Relaxed surfaces of InCaTe2 (P4/mmm)

Miller indices refer to the conventional cell with roughly a = 4.4 Å, c = 6.2 Å. A slab's termination, or an adsorbate's site, needn't be the most stable one. Unless it was free, the lattice is the bulk crystal's, which may come from another functional.

A (001) slab (2 Ca, 2 In and 4 Te atoms), relaxed in r2SCAN+rVV10 with the first 4 atoms held:
8
Lattice="4.4164 0 0 0 4.4164 0 0 0 24.587" pbc="T T F"
Te 0 0 10.699
Ca 2.208 2.208 10.699
In 0 0 13.888
Te 2.208 2.208 13.888
Te 2.208 2.208 7.427
In 0 0 7.689
Ca 2.208 2.208 17.006
Te 0 0 17.173

A (110) slab (5 Ca, 5 In and 10 Te atoms), relaxed in r2SCAN+rVV10:
20
Lattice="6.2457 0 0 0 6.378 0 0 0 27.5113" pbc="T T F"
Te 0 3.189 7.33
Te 3.123 0 7.363
Ca 3.123 3.189 7.504
In 0 0 7.629
In 3.123 0 10.488
Ca 0 3.189 10.532
Te 0 0 10.638
Te 3.123 3.189 10.598
In 0 0 13.756
Te 3.123 0 13.756
Te 0 3.189 13.756
Ca 3.123 3.189 13.756
Te 0 0 16.874
Te 3.123 3.189 16.914
In 3.123 0 17.024
Ca 0 3.189 16.979
In 0 0 19.882
Ca 3.123 3.189 20.007
Te 3.123 0 20.148
Te 0 3.189 20.181

A (114) slab (8 Ca, 8 In and 16 Te atoms), relaxed in r2SCAN+rVV10:
32
Lattice="6.2457 0 0 0 14.0254 0 0 0 24.9607" pbc="T T F"
Te 0 1.399 7.356
Te 3.123 8.211 7.373
Ca 3.123 1.419 7.71
In 0 8.182 7.709
Te 3.123 12.644 8.832
Te 0 5.431 8.916
Ca 0 12.773 9.034
In 3.123 5.825 9.092
In 0 2.673 10.047
Ca 3.123 9.793 10.117
Te 0 9.896 10.246
Te 3.123 2.788 10.45
In 3.123 0.002 11.625
Ca 0 7.082 11.676
Te 0 0.164 11.845
Te 3.123 7.135 11.756
Te 3.123 11.319 13.115
Te 0 4.347 13.205
Ca 3.123 4.4 13.285
In 0 11.48 13.336
Te 0 8.694 14.511
Te 3.123 1.587 14.714
Ca 0 1.689 14.844
In 3.123 8.809 14.914
In 0 5.658 15.868
Ca 3.123 12.735 15.927
Te 3.123 6.052 16.044
Te 0 12.864 16.129
In 3.123 3.3 17.252
Ca 0 10.064 17.251
Te 0 3.271 17.588
Te 3.123 10.084 17.604

A (111) slab (12 Ca, 12 In and 24 Te atoms), relaxed in r2SCAN+rVV10:
48
Lattice="6.2457 0 0 0 14.203 0 0 0 31.8482" pbc="T T F"
Te 3.123 14.15 7.52
In 0 0.19 7.752
Te 3.123 9.897 8.72
Te 0 2.983 8.783
Ca 3.123 2.773 8.962
Ca 0 10.061 9.051
In 3.123 12.565 9.995
Te 3.123 5.674 10.33
Te 0 12.831 10.368
In 0 5.618 10.51
Ca 3.123 8.568 11.599
Te 3.123 1.505 11.747
Ca 0 1.569 11.67
Te 0 8.657 11.731
In 3.123 4.288 13.013
Te 3.123 11.482 13.03
Te 0 4.34 13.246
In 0 11.508 13.174
Te 0 0.146 14.511
Ca 3.123 0.097 14.524
Te 3.123 7.248 14.487
Ca 0 7.236 14.551
In 3.123 10.073 15.774
Te 0 10.121 15.891
Te 3.123 2.944 15.957
In 0 2.992 16.075
Ca 3.123 5.829 17.297
Te 3.123 12.919 17.337
Ca 0 12.968 17.325
Te 0 5.817 17.361
Te 3.123 8.725 18.602
In 3.123 1.557 18.674
Te 0 1.583 18.818
In 0 8.777 18.835
Te 3.123 4.408 20.118
Te 0 11.56 20.101
Ca 0 4.497 20.249
Ca 3.123 11.496 20.178
In 3.123 7.447 21.338
Te 3.123 0.234 21.48
Te 0 7.391 21.519
In 0 0.5 21.853
Ca 3.123 3.004 22.797
Ca 0 10.292 22.886
Te 0 3.167 23.128
Te 3.123 10.082 23.065
In 3.123 12.875 24.096
Te 0 13.118 24.328
